Relaxed crystal structures

Na5Ca3Pd (P-62m), relaxed in r2SCAN:
{"group": "P-62m", "cell": {"a": 9.7, "c": 3.895}, "sites": [["Pd", "1a", 0, 0, 0], ["Ca", "3g", 0.2237, 0, 0.5], ["Na", "3f", 0.6102, 0, 0], ["Na", "2d", "1/3", "2/3", 0.5]]}

Na7Ca2Pd (P4/mmm), relaxed in r2SCAN:
{"group": "P4/mmm", "cell": {"a": 3.631, "c": 26.056}, "sites": [["Pd", "1a", 0, 0, 0], ["Ca", "2h", 0.5, 0.5, 0.0638], ["Na", "2g", 0, 0, 0.1792], ["Na", "2h", 0.5, 0.5, 0.2866], ["Na", "2g", 0, 0, 0.3929], ["Na", "1d", 0.5, 0.5, 0.5]]}

Na7SrMgPd (P4mm), relaxed in r2SCAN:
{"group": "P4mm", "cell": {"a": 3.608, "c": 25.493}, "sites": [["Pd", "1a", 0, 0, 0], ["Sr", "1b", 0.5, 0.5, 0.0808], ["Na", "1a", 0, 0, 0.2084], ["Na", "1b", 0.5, 0.5, 0.3196], ["Na", "1a", 0, 0, 0.4293], ["Na", "1b", 0.5, 0.5, 0.5395], ["Na", "1a", 0, 0, 0.65], ["Na", "1b", 0.5, 0.5, 0.7596], ["Na", "1a", 0, 0, 0.8689], ["Mg", "1b", 0.5, 0.5, 0.9571]]}

Na8CaPd (Cmcm), relaxed in r2SCAN:
{"group": "Cmcm", "cell": {"a": 3.972, "b": 81.149, "c": 4.304}, "sites": [["Pd", "4c", 0, 0.4894, 0.25], ["Ca", "4c", 0, 0.0181, 0.25], ["Na", "4c", 0, 0.4523, 0.25], ["Na", "4c", 0, 0.0755, 0.25], ["Na", "4c", 0, 0.3976, 0.25], ["Na", "4c", 0, 0.129, 0.25], ["Na", "4c", 0, 0.3442, 0.25], ["Na", "4c", 0, 0.1827, 0.25], ["Na", "4c", 0, 0.2904, 0.25], ["Na", "4c", 0, 0.2366, 0.25]]}

Na7Ca2Pd (Cmcm), relaxed in r2SCAN:
{"group": "Cmcm", "cell": {"a": 4.073, "b": 80.739, "c": 4.283}, "sites": [["Pd", "4c", 0, 0.4888, 0.25], ["Ca", "4c", 0, 0.0177, 0.25], ["Ca", "4c", 0, 0.4525, 0.25], ["Na", "4c", 0, 0.0773, 0.25], ["Na", "4c", 0, 0.3968, 0.25], ["Na", "4c", 0, 0.1301, 0.25], ["Na", "4c", 0, 0.3434, 0.25], ["Na", "4c", 0, 0.1833, 0.25], ["Na", "4c", 0, 0.29, 0.25], ["Na", "4c", 0, 0.2367, 0.25]]}

Na7Ca2Pd (P4/nmm), relaxed in r2SCAN:
{"group": "P4/nmm", "origin": 1, "cell": {"a": 3.636, "c": 51.926}, "sites": [["Ca", "2c", 0, 0.5, 0.0308], ["Pd", "2c", 0, 0.5, 0.9369], ["Ca", "2c", 0, 0.5, 0.0948], ["Na", "2c", 0, 0.5, 0.8473], ["Na", "2c", 0, 0.5, 0.2064], ["Na", "2c", 0, 0.5, 0.7405], ["Na", "2c", 0, 0.5, 0.3129], ["Na", "2c", 0, 0.5, 0.6336], ["Na", "2c", 0, 0.5, 0.4199], ["Na", "2c", 0, 0.5, 0.5267]]}
